Relaxed structures from a DFT study of interstitial H at the Σ5 (310)[001] symmetric tilt grain boundary in fluorite CoSi2

They can include metastable forms and reference structures, such as a clean host or a free molecule. Learned potentials proposed many of the starting structures, and made any amorphous part.

A slab (Co58HSi116, net moment 1.2 μB), relaxed in r2SCAN with the first 30 atoms held:
175
Lattice="10.6311 0 0 0 8.4046 0 0 0 37.41" pbc="T T F"
Co 8.067 4.074 16.045
Si 1.344 8.139 16.164
Si 9.346 8.125 16.172
Si 1.404 2.187 16.713
Si 9.239 2.201 16.705
Co 5.44 6.574 16.734
Si 6.723 2.365 16.77
Si 3.931 2.54 16.78
Co 0.066 6.302 16.896
Co 10.599 3.744 17.556
Si 6.369 4.648 17.812
Co 4.032 4.795 17.834
Si 8.862 5.316 17.937
Co 2.718 0.79 18.036
Si 1.79 5.16 17.973
Si 3.649 7.077 18.015
Si 7.239 7.159 17.986
Co 8.003 0.861 18.071
Si 0.05 6.97 18.975
Si 9.291 2.719 19.149
Si 6.713 2.516 19.182
Si 1.285 2.681 19.154
Si 3.923 2.696 19.159
Co 5.461 6.512 19.225
Co 7.825 4.416 19.842
Si 6.624 0.042 19.986
Si 4.031 0.055 19.976
Si 9.226 0.244 19.969
Si 1.411 0.268 19.961
Co 2.617 4.339 19.97
H 1.053 5.846 5.306
Si 0.006 1.526 6.494
Co 5.315 1.521 6.83
Si 1.416 5.865 6.758
Si 3.959 5.704 6.884
Si 9.102 5.798 6.914
Co 2.638 4.096 7.587
Co 7.891 4.077 7.588
Si 1.373 8.235 7.568
Si 3.994 8.29 7.592
Si 9.206 8.284 7.591
Si 6.684 8.333 7.66
Co 5.361 6.6 8.321
Co 10.592 6.594 8.347
Si 1.309 2.407 8.424
Si 3.973 2.423 8.416
Si 6.631 2.382 8.448
Si 9.262 2.441 8.42
Co 2.649 0.687 9.239
Si 1.311 4.913 9.238
Co 8.001 0.733 9.332
Si 3.993 4.906 9.253
Si 6.639 4.928 9.266
Si 9.257 4.92 9.256
Co 5.297 3.248 10.126
Co 10.613 3.262 10.078
Si 1.304 7.43 10.07
Si 4.03 7.425 10.056
Si 6.649 7.428 10.08
Si 9.319 7.436 10.111
Si 3.978 1.542 10.914
Si 1.323 1.558 10.913
Co 2.67 5.778 10.909
Si 6.631 1.574 10.958
Si 9.327 1.571 10.964
Co 7.963 5.765 10.957
Si 1.342 4.075 11.754
Si 3.972 4.087 11.794
Si 6.633 4.087 11.787
Si 9.283 4.069 11.768
Co 0.023 8.27 11.781
Co 5.314 8.265 11.768
Co 2.658 2.377 12.6
Co 7.966 2.4 12.635
Si 1.35 6.591 12.627
Si 9.305 6.604 12.626
Si 3.98 6.594 12.654
Si 6.653 6.604 12.659
Si 1.357 0.685 13.445
Si 9.304 0.709 13.425
Co 10.622 4.895 13.421
Si 4.008 0.727 13.472
Si 6.626 0.726 13.468
Co 5.301 4.906 13.503
Si 1.28 3.17 14.249
Si 9.328 3.196 14.287
Si 3.923 3.252 14.288
Si 6.678 3.261 14.308
Co 2.675 7.459 14.367
Co 8.014 7.484 14.35
Si 6.716 5.723 15.083
Si 9.321 5.746 15.107
Si 1.327 5.764 15.056
Co 10.626 1.393 15.156
Co 5.309 1.634 15.222
Si 3.958 5.672 15.238
Si 6.65 8.329 15.947
Co 2.461 4.046 15.96
Si 4.022 8.329 15.98
Co 5.304 1.787 20.725
Co 10.595 1.866 20.807
Si 1.343 6.004 20.832
Si 9.252 6.01 20.797
Si 3.96 5.981 20.88
Si 6.673 6.018 21.014
Si 9.229 3.546 21.624
Co 2.646 7.728 21.644
Si 1.321 3.53 21.663
Si 3.979 3.489 21.664
Si 6.601 3.497 21.658
Co 7.99 7.737 21.681
Si 1.31 1.005 22.491
Si 3.985 0.997 22.503
Si 6.614 0.993 22.51
Si 9.291 1.024 22.508
Co 10.588 5.203 22.468
Co 5.29 5.163 22.565
Co 2.651 2.677 23.328
Co 7.937 2.69 23.323
Si 1.319 6.87 23.339
Si 3.961 6.873 23.354
Si 6.624 6.886 23.379
Si 9.28 6.878 23.367
Co 5.294 0.155 24.202
Co 10.616 0.16 24.159
Si 3.959 4.335 24.22
Si 6.621 4.341 24.232
Si 1.303 4.363 24.171
Si 9.281 4.356 24.179
Si 1.31 1.843 24.989
Si 9.273 1.843 25.01
Si 3.982 1.857 25.026
Si 6.615 1.854 25.036
Co 7.934 6.031 25.048
Co 2.648 6.024 25.054
Si 1.357 7.763 25.808
Si 9.239 7.757 25.817
Co 5.295 3.547 25.937
Co 10.622 3.508 25.879
Si 3.973 7.72 25.892
Si 6.587 7.698 25.916
Co 2.644 1.032 26.689
Co 7.925 0.999 26.708
Si 1.308 5.205 26.722
Si 9.295 5.204 26.677
Si 3.903 5.183 26.776
Si 6.67 5.194 26.771
Co 10.626 6.972 27.404
Si 9.303 2.638 27.535
Si 1.286 2.66 27.563
Si 3.955 2.694 27.564
Si 6.65 2.716 27.612
Co 5.243 6.834 27.667
Si 1.266 0.211 28.345
Si 6.637 0.118 28.397
Si 3.932 0.202 28.386
Si 9.239 0.172 28.419
Co 8.12 4.363 28.448
Co 2.524 4.35 28.565
Si 9.394 6.151 29.03
Si 1.229 6.142 29.167
Co 5.305 1.801 29.27
Co 10.579 1.845 29.3
Si 6.543 5.895 29.251
Si 3.79 6.162 29.255
Si 4.199 3.628 29.944
Co 10.581 4.327 30.049
Co 2.516 7.827 30.05
Si 8.759 2.902 30.14
Co 7.923 7.539 30.076
Si 1.772 2.871 30.151
Co 6.561 3.64 30.223
Si 6.991 1.157 30.643
Si 3.636 1.241 30.692
Si 8.254 5.232 30.915

A slab (Co58HSi116, net moment 1.7 μB), relaxed in r2SCAN with the first 30 atoms held:
175
Lattice="10.6311 0 0 0 8.4046 0 0 0 37.41" pbc="T T F"
Co 8.067 4.074 16.045
Si 1.344 8.139 16.164
Si 9.346 8.125 16.172
Si 1.404 2.187 16.713
Si 9.239 2.201 16.705
Co 5.44 6.574 16.734
Si 6.723 2.365 16.77
Si 3.931 2.54 16.78
Co 0.066 6.302 16.896
Co 10.599 3.744 17.556
Si 6.369 4.648 17.812
Co 4.032 4.795 17.834
Si 8.862 5.316 17.937
Co 2.718 0.79 18.036
Si 1.79 5.16 17.973
Si 3.649 7.077 18.015
Si 7.239 7.159 17.986
Co 8.003 0.861 18.071
Si 0.05 6.97 18.975
Si 9.291 2.719 19.149
Si 6.713 2.516 19.182
Si 1.285 2.681 19.154
Si 3.923 2.696 19.159
Co 5.461 6.512 19.225
Co 7.825 4.416 19.842
Si 6.624 0.042 19.986
Si 4.031 0.055 19.976
Si 9.226 0.244 19.969
Si 1.411 0.268 19.961
Co 2.617 4.339 19.97
H 6.541 0.569 6.095
Si 0.027 1.451 6.49
Co 5.345 1.504 6.785
Si 9.369 5.781 6.824
Si 1.218 5.724 6.862
Si 3.888 5.763 6.907
Co 2.618 4.1 7.539
Co 7.983 4.119 7.565
Si 1.408 8.202 7.598
Si 9.273 8.176 7.581
Si 3.982 8.32 7.622
Si 6.637 8.318 7.616
Co 5.338 6.609 8.313
Si 1.316 2.386 8.415
Si 3.982 2.442 8.377
Si 6.642 2.438 8.422
Si 9.292 2.436 8.37
Co 0.03 6.632 8.557
Co 7.981 0.717 9.216
Si 6.649 4.936 9.211
Si 9.277 4.929 9.245
Co 2.673 0.721 9.274
Si 1.351 4.902 9.277
Si 3.985 4.895 9.252
Co 10.615 3.242 10.067
Co 5.31 3.257 10.116
Si 4.027 7.427 10.067
Si 6.641 7.427 10.094
Si 9.29 7.467 10.145
Si 1.367 7.467 10.152
Si 1.32 1.563 10.931
Si 3.998 1.564 10.933
Si 6.65 1.568 10.91
Si 9.301 1.556 10.924
Co 2.699 5.766 10.941
Co 7.949 5.763 10.94
Si 9.283 4.066 11.746
Si 1.342 4.068 11.757
Si 3.992 4.077 11.802
Si 6.631 4.088 11.78
Co 0.009 8.287 11.813
Co 5.323 8.273 11.771
Co 2.662 2.384 12.611
Co 7.963 2.396 12.611
Si 1.352 6.595 12.633
Si 9.296 6.601 12.622
Si 3.994 6.6 12.67
Si 6.655 6.605 12.657
Si 9.287 0.722 13.429
Co 10.614 4.896 13.411
Si 1.367 0.693 13.458
Si 4.012 0.729 13.474
Si 6.628 0.73 13.466
Co 5.312 4.908 13.513
Si 1.274 3.176 14.249
Si 9.321 3.196 14.275
Si 3.928 3.256 14.294
Si 6.685 3.257 14.301
Co 8.014 7.486 14.348
Co 2.676 7.459 14.372
Si 6.724 5.722 15.088
Si 9.322 5.746 15.105
Si 1.322 5.762 15.053
Co 10.622 1.395 15.155
Co 5.311 1.636 15.223
Si 3.957 5.672 15.242
Si 6.65 8.33 15.947
Co 2.458 4.046 15.961
Si 4.025 8.332 15.982
Co 5.304 1.787 20.725
Co 10.595 1.866 20.807
Si 1.343 6.004 20.832
Si 9.252 6.011 20.798
Si 3.96 5.982 20.881
Si 6.673 6.018 21.014
Si 9.229 3.546 21.624
Co 2.646 7.728 21.644
Si 1.321 3.53 21.664
Si 3.978 3.489 21.664
Si 6.601 3.497 21.659
Co 7.99 7.737 21.681
Si 1.309 1.005 22.491
Si 3.985 0.997 22.504
Si 6.614 0.993 22.511
Si 9.291 1.024 22.507
Co 10.588 5.203 22.469
Co 5.29 5.163 22.565
Co 2.651 2.677 23.328
Co 7.937 2.69 23.322
Si 1.319 6.87 23.339
Si 3.961 6.873 23.354
Si 6.623 6.886 23.379
Si 9.28 6.878 23.367
Co 5.293 0.154 24.202
Co 10.616 0.159 24.159
Si 3.959 4.335 24.22
Si 6.621 4.341 24.232
Si 1.303 4.363 24.171
Si 9.281 4.356 24.18
Si 1.31 1.843 24.99
Si 9.273 1.843 25.01
Si 3.982 1.857 25.027
Si 6.615 1.854 25.036
Co 7.934 6.031 25.048
Co 2.648 6.024 25.055
Si 1.357 7.763 25.808
Si 9.239 7.757 25.817
Co 5.294 3.547 25.936
Co 10.622 3.508 25.879
Si 3.973 7.72 25.892
Si 6.587 7.698 25.916
Co 2.644 1.032 26.689
Co 7.925 0.999 26.708
Si 1.308 5.205 26.722
Si 9.295 5.204 26.677
Si 3.903 5.182 26.776
Si 6.67 5.193 26.771
Co 10.626 6.971 27.405
Si 9.303 2.638 27.535
Si 1.286 2.66 27.563
Si 3.955 2.694 27.564
Si 6.65 2.716 27.611
Co 5.243 6.834 27.667
Si 1.266 0.211 28.345
Si 6.637 0.119 28.397
Si 3.932 0.202 28.386
Si 9.239 0.172 28.419
Co 8.12 4.362 28.449
Co 2.524 4.35 28.565
Si 9.393 6.151 29.03
Si 1.229 6.142 29.167
Co 5.305 1.802 29.27
Co 10.578 1.845 29.3
Si 6.542 5.894 29.252
Si 3.79 6.161 29.255
Si 4.199 3.629 29.944
Co 10.581 4.327 30.05
Co 2.517 7.827 30.049
Si 8.758 2.902 30.141
Co 7.922 7.539 30.075
Si 1.772 2.871 30.151
Co 6.561 3.64 30.224
Si 6.991 1.157 30.643
Si 3.636 1.241 30.691
Si 8.255 5.232 30.915

A slab (Co58HSi116, net moment 0.5 μB), relaxed in r2SCAN with the first 30 atoms held:
175
Lattice="10.6311 0 0 0 8.4046 0 0 0 37.41" pbc="T T F"
Co 8.067 4.074 16.045
Si 1.344 8.139 16.164
Si 9.346 8.125 16.172
Si 1.404 2.187 16.713
Si 9.239 2.201 16.705
Co 5.44 6.574 16.734
Si 6.723 2.365 16.77
Si 3.931 2.54 16.78
Co 0.066 6.302 16.896
Co 10.599 3.744 17.556
Si 6.369 4.648 17.812
Co 4.032 4.795 17.834
Si 8.862 5.316 17.937
Co 2.718 0.79 18.036
Si 1.79 5.16 17.973
Si 3.649 7.077 18.015
Si 7.239 7.159 17.986
Co 8.003 0.861 18.071
Si 0.05 6.97 18.975
Si 9.291 2.719 19.149
Si 6.713 2.516 19.182
Si 1.285 2.681 19.154
Si 3.923 2.696 19.159
Co 5.461 6.512 19.225
Co 7.825 4.416 19.842
Si 6.624 0.042 19.986
Si 4.031 0.055 19.976
Si 9.226 0.244 19.969
Si 1.411 0.268 19.961
Co 2.617 4.339 19.97
Si 10.623 1.451 6.503
Co 5.286 1.533 6.808
Si 9.371 5.75 6.824
Si 1.227 5.724 6.862
Si 3.936 5.68 6.882
Co 2.613 4.083 7.545
Co 7.977 4.1 7.561
Si 1.392 8.197 7.587
Si 9.22 8.179 7.566
Si 3.965 8.306 7.597
Si 6.633 8.349 7.655
Co 5.322 6.604 8.299
Si 1.3 2.383 8.418
Si 3.968 2.435 8.399
Si 6.642 2.421 8.401
Si 9.283 2.43 8.397
Co -0.001 6.637 8.54
Si 3.978 4.898 9.248
Si 6.645 4.932 9.205
Si 9.268 4.924 9.246
Co 2.662 0.712 9.265
Co 7.988 0.727 9.274
Si 1.341 4.91 9.271
Co 5.308 3.253 10.104
Co 10.616 3.251 10.077
Si 4.024 7.426 10.056
Si 6.633 7.428 10.064
Si 1.349 7.46 10.143
Si 9.289 7.467 10.153
Si 1.318 1.562 10.93
Si 3.993 1.557 10.922
Si 6.641 1.575 10.928
Si 9.313 1.562 10.945
Co 2.695 5.77 10.935
Co 7.941 5.765 10.936
Si 1.345 4.071 11.759
Si 3.99 4.077 11.795
Si 6.628 4.087 11.775
Si 9.277 4.071 11.752
Co 0.015 8.284 11.82
Co 5.321 8.269 11.762
Co 2.665 2.381 12.606
Co 7.961 2.401 12.62
Si 1.354 6.593 12.634
Si 9.294 6.599 12.62
Si 3.992 6.599 12.668
Si 6.652 6.604 12.656
Si 9.287 0.722 13.434
Co 10.615 4.896 13.412
Si 1.37 0.693 13.461
Si 4.013 0.725 13.472
Si 6.625 0.729 13.463
Co 5.31 4.905 13.506
Si 1.278 3.176 14.248
Si 9.322 3.198 14.279
Si 3.928 3.255 14.291
Si 6.682 3.259 14.304
Co 8.011 7.484 14.347
Co 2.678 7.458 14.372
Si 6.72 5.722 15.085
Si 9.32 5.747 15.105
Si 1.323 5.762 15.054
Co 10.624 1.396 15.156
Co 5.31 1.634 15.222
Si 3.96 5.67 15.24
Si 6.65 8.329 15.946
Co 2.46 4.046 15.96
Si 4.025 8.332 15.982
Co 5.304 1.787 20.725
Co 10.594 1.866 20.808
Si 1.343 6.004 20.832
Si 9.252 6.01 20.797
Si 3.961 5.982 20.881
Si 6.673 6.018 21.014
Si 9.228 3.545 21.625
Co 2.646 7.728 21.644
Si 1.319 3.532 21.661
Si 3.98 3.49 21.663
Si 6.601 3.498 21.658
Co 7.991 7.737 21.682
Si 1.308 1.005 22.492
Si 3.984 0.999 22.502
Si 6.616 0.994 22.508
Si 9.291 1.023 22.51
Co 10.587 5.204 22.47
Co 5.292 5.163 22.567
Co 2.65 2.68 23.323
Co 7.934 2.69 23.325
Si 1.317 6.871 23.339
Si 3.962 6.875 23.354
Si 6.626 6.885 23.382
Si 9.28 6.877 23.37
Co 5.296 0.156 24.198
Co 10.616 0.157 24.163
Si 3.958 4.338 24.219
Si 6.62 4.342 24.236
Si 1.302 4.365 24.171
Si 9.281 4.357 24.179
Si 1.308 1.845 24.982
Si 9.271 1.839 25.011
Si 3.986 1.861 25.017
Si 6.614 1.854 25.041
Co 2.645 6.028 25.051
Co 7.938 6.029 25.053
Si 9.249 7.748 25.826
Si 1.35 7.76 25.82
Co 10.621 3.506 25.873
Co 5.287 3.55 25.94
Si 3.973 7.726 25.887
Si 6.588 7.697 25.914
Co 2.648 1.048 26.671
Co 7.928 0.991 26.707
Si 1.301 5.206 26.711
Si 9.294 5.198 26.684
Si 3.896 5.186 26.777
Si 6.67 5.189 26.773
Co 10.627 6.965 27.442
Si 9.306 2.63 27.534
Si 1.286 2.671 27.563
Si 3.943 2.707 27.573
Si 6.646 2.707 27.604
Co 5.249 6.833 27.662
Si 1.268 0.223 28.297
Si 6.634 0.12 28.399
Si 3.932 0.21 28.377
Si 9.232 0.167 28.425
Co 8.11 4.341 28.451
Co 2.495 4.375 28.591
Si 9.37 6.13 29.029
Si 1.197 6.133 29.222
Si 3.765 6.189 29.209
Co 5.305 1.807 29.271
Co 10.586 1.829 29.292
Si 6.544 5.889 29.253
Si 4.173 3.612 29.954
Co 10.554 4.284 30.023
Co 2.453 7.836 30.016
Si 8.741 2.865 30.136
Co 7.915 7.53 30.082
Si 1.77 2.866 30.166
Co 6.543 3.651 30.234
Si 6.966 1.141 30.654
Si 3.655 1.157 30.683
H 1.373 6.897 30.738
Si 8.27 5.206 30.921

A slab (Co58HSi116, net moment 1.4 μB), relaxed in r2SCAN with the first 30 atoms held:
175
Lattice="10.6311 0 0 0 8.4046 0 0 0 37.41" pbc="T T F"
Co 8.067 4.074 16.045
Si 1.344 8.139 16.164
Si 9.346 8.125 16.172
Si 1.404 2.187 16.713
Si 9.239 2.201 16.705
Co 5.44 6.574 16.734
Si 6.723 2.365 16.77
Si 3.931 2.54 16.78
Co 0.066 6.302 16.896
Co 10.599 3.744 17.556
Si 6.369 4.648 17.812
Co 4.032 4.795 17.834
Si 8.862 5.316 17.937
Co 2.718 0.79 18.036
Si 1.79 5.16 17.973
Si 3.649 7.077 18.015
Si 7.239 7.159 17.986
Co 8.003 0.861 18.071
Si 0.05 6.97 18.975
Si 9.291 2.719 19.149
Si 6.713 2.516 19.182
Si 1.285 2.681 19.154
Si 3.923 2.696 19.159
Co 5.461 6.512 19.225
Co 7.825 4.416 19.842
Si 6.624 0.042 19.986
Si 4.031 0.055 19.976
Si 9.226 0.244 19.969
Si 1.411 0.268 19.961
Co 2.617 4.339 19.97
Si 0.004 1.451 6.501
Co 5.294 1.562 6.807
Si 9.396 5.742 6.812
Si 1.232 5.721 6.876
Si 3.864 5.747 6.878
H 6.525 6.765 7.172
Co 2.631 4.095 7.562
Co 8.001 4.085 7.552
Si 1.401 8.203 7.597
Si 9.226 8.183 7.556
Si 3.969 8.315 7.575
Si 6.646 8.389 7.606
Co 5.373 6.577 8.255
Si 1.312 2.382 8.421
Si 3.968 2.438 8.409
Si 6.643 2.447 8.407
Si 9.294 2.411 8.403
Co 0.005 6.642 8.54
Si 4.004 4.915 9.246
Si 6.652 4.904 9.216
Si 9.279 4.924 9.241
Co 2.678 0.706 9.265
Co 7.97 0.713 9.26
Si 1.346 4.912 9.282
Si 4.039 7.422 10.05
Co 10.618 3.246 10.076
Co 5.309 3.253 10.115
Si 6.628 7.436 10.076
Si 1.354 7.46 10.144
Si 9.288 7.464 10.149
Si 1.326 1.558 10.928
Si 3.992 1.561 10.933
Si 6.643 1.57 10.93
Si 9.307 1.558 10.937
Co 2.706 5.773 10.935
Co 7.939 5.763 10.928
Si 1.348 4.074 11.757
Si 3.99 4.077 11.801
Si 6.63 4.087 11.784
Si 9.279 4.068 11.75
Co 0.012 8.284 11.815
Co 5.319 8.27 11.766
Co 2.662 2.384 12.611
Co 7.962 2.4 12.619
Si 1.355 6.594 12.632
Si 9.293 6.599 12.615
Si 3.993 6.6 12.672
Si 6.653 6.603 12.654
Si 9.288 0.722 13.432
Co 10.614 4.898 13.41
Si 1.368 0.692 13.456
Si 4.012 0.726 13.474
Si 6.625 0.73 13.464
Co 5.311 4.907 13.51
Si 1.275 3.177 14.25
Si 9.323 3.197 14.277
Si 3.928 3.256 14.293
Si 6.683 3.258 14.305
Co 8.012 7.484 14.345
Co 2.676 7.459 14.373
Si 6.722 5.723 15.087
Si 9.321 5.747 15.104
Si 1.321 5.762 15.052
Co 10.623 1.396 15.156
Co 5.31 1.634 15.223
Si 3.958 5.672 15.241
Si 6.65 8.329 15.945
Co 2.459 4.048 15.961
Si 4.024 8.332 15.983
Co 5.304 1.787 20.725
Co 10.595 1.866 20.807
Si 1.343 6.004 20.832
Si 9.252 6.011 20.798
Si 3.96 5.982 20.881
Si 6.673 6.018 21.014
Si 9.229 3.546 21.624
Co 2.646 7.728 21.644
Si 1.321 3.53 21.664
Si 3.979 3.489 21.664
Si 6.601 3.497 21.659
Co 7.99 7.737 21.681
Si 1.309 1.005 22.491
Si 3.985 0.997 22.504
Si 6.614 0.993 22.511
Si 9.291 1.024 22.508
Co 10.588 5.203 22.469
Co 5.29 5.163 22.565
Co 2.651 2.677 23.328
Co 7.937 2.69 23.322
Si 1.319 6.87 23.339
Si 3.961 6.873 23.354
Si 6.623 6.886 23.379
Si 9.28 6.878 23.367
Co 5.294 0.154 24.202
Co 10.616 0.159 24.159
Si 3.959 4.335 24.221
Si 6.621 4.341 24.232
Si 1.303 4.363 24.171
Si 9.281 4.356 24.18
Si 1.31 1.843 24.989
Si 9.273 1.843 25.01
Si 3.982 1.857 25.027
Si 6.615 1.854 25.036
Co 7.934 6.031 25.048
Co 2.648 6.024 25.054
Si 1.357 7.763 25.808
Si 9.239 7.757 25.817
Co 5.295 3.547 25.937
Co 10.622 3.508 25.879
Si 3.973 7.72 25.892
Si 6.587 7.698 25.916
Co 2.644 1.032 26.689
Co 7.925 0.999 26.708
Si 1.308 5.205 26.722
Si 9.295 5.204 26.677
Si 3.903 5.183 26.776
Si 6.67 5.193 26.771
Co 10.626 6.972 27.405
Si 9.303 2.638 27.535
Si 1.286 2.66 27.563
Si 3.955 2.694 27.564
Si 6.65 2.716 27.612
Co 5.243 6.834 27.667
Si 1.266 0.211 28.345
Si 6.637 0.119 28.397
Si 3.932 0.201 28.386
Si 9.239 0.172 28.42
Co 8.12 4.363 28.449
Co 2.524 4.35 28.565
Si 9.393 6.151 29.03
Si 1.229 6.142 29.167
Co 5.304 1.801 29.271
Co 10.579 1.846 29.3
Si 6.543 5.895 29.251
Si 3.79 6.161 29.255
Si 4.199 3.628 29.944
Co 10.58 4.327 30.05
Co 2.516 7.827 30.05
Si 8.758 2.902 30.14
Co 7.923 7.539 30.076
Si 1.772 2.872 30.151
Co 6.56 3.64 30.223
Si 6.991 1.157 30.644
Si 3.635 1.241 30.692
Si 8.254 5.232 30.915

A slab (Co58HSi116, net moment 1.9 μB), relaxed in r2SCAN with the first 30 atoms held:
175
Lattice="10.6311 0 0 0 8.4046 0 0 0 37.41" pbc="T T F"
Co 8.067 4.074 16.045
Si 1.344 8.139 16.164
Si 9.346 8.125 16.172
Si 1.404 2.187 16.713
Si 9.239 2.201 16.705
Co 5.44 6.574 16.734
Si 6.723 2.365 16.77
Si 3.931 2.54 16.78
Co 0.066 6.302 16.896
Co 10.599 3.744 17.556
Si 6.369 4.648 17.812
Co 4.032 4.795 17.834
Si 8.862 5.316 17.937
Co 2.718 0.79 18.036
Si 1.79 5.16 17.973
Si 3.649 7.077 18.015
Si 7.239 7.159 17.986
Co 8.003 0.861 18.071
Si 0.05 6.97 18.975
Si 9.291 2.719 19.149
Si 6.713 2.516 19.182
Si 1.285 2.681 19.154
Si 3.923 2.696 19.159
Co 5.461 6.512 19.225
Co 7.825 4.416 19.842
Si 6.624 0.042 19.986
Si 4.031 0.055 19.976
Si 9.226 0.244 19.969
Si 1.411 0.268 19.961
Co 2.617 4.339 19.97
Si 10.623 1.451 6.503
Co 5.287 1.533 6.808
Si 9.37 5.75 6.824
Si 1.227 5.724 6.862
Si 3.935 5.68 6.882
Co 2.613 4.083 7.545
Co 7.977 4.1 7.561
Si 1.392 8.197 7.587
Si 9.219 8.179 7.566
Si 3.965 8.306 7.597
Si 6.633 8.349 7.654
Co 5.323 6.604 8.299
Si 1.3 2.383 8.418
Si 3.968 2.435 8.399
Si 6.642 2.421 8.401
Si 9.283 2.43 8.398
Co -0.001 6.637 8.54
Si 3.978 4.898 9.248
Si 6.645 4.932 9.205
Si 9.268 4.924 9.246
Co 2.662 0.712 9.265
Co 7.988 0.727 9.275
Si 1.341 4.91 9.271
Co 5.308 3.253 10.104
Co 10.616 3.251 10.077
Si 4.024 7.426 10.056
Si 6.633 7.428 10.064
Si 1.349 7.46 10.143
Si 9.289 7.467 10.153
Si 1.318 1.562 10.93
Si 3.993 1.557 10.922
Si 6.641 1.575 10.928
Si 9.313 1.562 10.945
Co 2.695 5.77 10.935
Co 7.941 5.765 10.936
Si 1.345 4.071 11.759
Si 3.99 4.077 11.795
Si 6.628 4.087 11.775
Si 9.277 4.07 11.752
Co 0.015 8.284 11.82
Co 5.321 8.269 11.762
Co 2.665 2.381 12.606
Co 7.961 2.401 12.62
Si 1.354 6.593 12.634
Si 9.294 6.599 12.62
Si 3.992 6.599 12.668
Si 6.652 6.604 12.656
Si 9.287 0.722 13.434
Co 10.615 4.896 13.412
Si 1.37 0.692 13.461
Si 4.013 0.725 13.472
Si 6.625 0.729 13.463
Co 5.31 4.905 13.506
Si 1.278 3.176 14.248
Si 9.322 3.198 14.279
Si 3.928 3.255 14.291
Si 6.683 3.259 14.304
Co 8.011 7.484 14.347
Co 2.678 7.458 14.373
Si 6.72 5.722 15.085
Si 9.32 5.747 15.105
Si 1.323 5.762 15.054
Co 10.624 1.396 15.156
Co 5.31 1.634 15.222
Si 3.96 5.67 15.24
Si 6.65 8.329 15.946
Co 2.46 4.046 15.96
Si 4.025 8.332 15.982
Co 5.305 1.788 20.725
Co 10.595 1.866 20.807
Si 1.343 6.004 20.832
Si 9.252 6.01 20.797
Si 3.962 5.981 20.882
Si 6.67 6.017 21.014
Si 9.228 3.546 21.625
Co 2.646 7.725 21.646
Si 1.321 3.53 21.662
Si 3.979 3.489 21.663
Si 6.601 3.498 21.66
Co 7.989 7.737 21.681
Si 1.31 1.004 22.489
Si 3.984 0.998 22.501
Si 6.614 0.995 22.51
Si 9.288 1.026 22.505
Co 10.588 5.202 22.468
Co 5.289 5.162 22.571
Co 2.65 2.678 23.325
Co 7.937 2.691 23.326
Si 1.319 6.867 23.343
Si 3.956 6.87 23.36
Si 6.621 6.888 23.376
Si 9.282 6.878 23.363
Co 5.291 0.157 24.197
Co 10.613 0.161 24.154
Si 3.959 4.333 24.222
Si 6.622 4.341 24.236
Si 1.303 4.363 24.17
Si 9.286 4.357 24.184
Si 1.304 1.845 24.98
Si 9.278 1.85 25.012
Si 3.979 1.856 25.025
Si 6.614 1.853 25.042
Co 7.936 6.039 25.041
Co 2.644 6.016 25.071
Si 1.349 7.76 25.804
Si 9.244 7.757 25.817
Co 0.007 3.514 25.888
Co 5.292 3.546 25.944
Si 3.965 7.726 25.883
Si 6.585 7.704 25.908
Co 2.625 1.036 26.68
Co 7.933 1.002 26.709
Si 9.301 5.208 26.668
Si 1.321 5.194 26.76
Si 3.901 5.17 26.788
Si 6.67 5.195 26.753
Co 10.628 6.965 27.408
Si 9.305 2.641 27.527
Si 1.286 2.671 27.586
Si 3.954 2.675 27.552
Si 6.646 2.735 27.645
Co 5.229 6.833 27.65
Si 1.238 0.223 28.334
Si 6.649 0.087 28.375
Si 3.912 0.197 28.37
Si 9.228 0.153 28.42
Co 8.126 4.367 28.422
Co 2.561 4.323 28.657
Si 9.404 6.127 29.035
Co 5.32 1.743 29.218
Si 6.509 5.854 29.223
Si 1.224 6.139 29.192
Si 3.758 6.196 29.225
Co 10.523 1.847 29.305
Si 4.274 3.557 29.951
Co 2.5 7.865 30.013
Co 10.588 4.308 30.072
Co 7.901 7.501 30.074
Si 1.764 2.782 30.158
Si 8.707 2.936 30.16
Co 6.522 3.723 30.201
Si 6.992 1.167 30.616
Si 3.686 1.217 30.703
Si 8.188 5.228 30.908
H 5.404 4.038 31.26
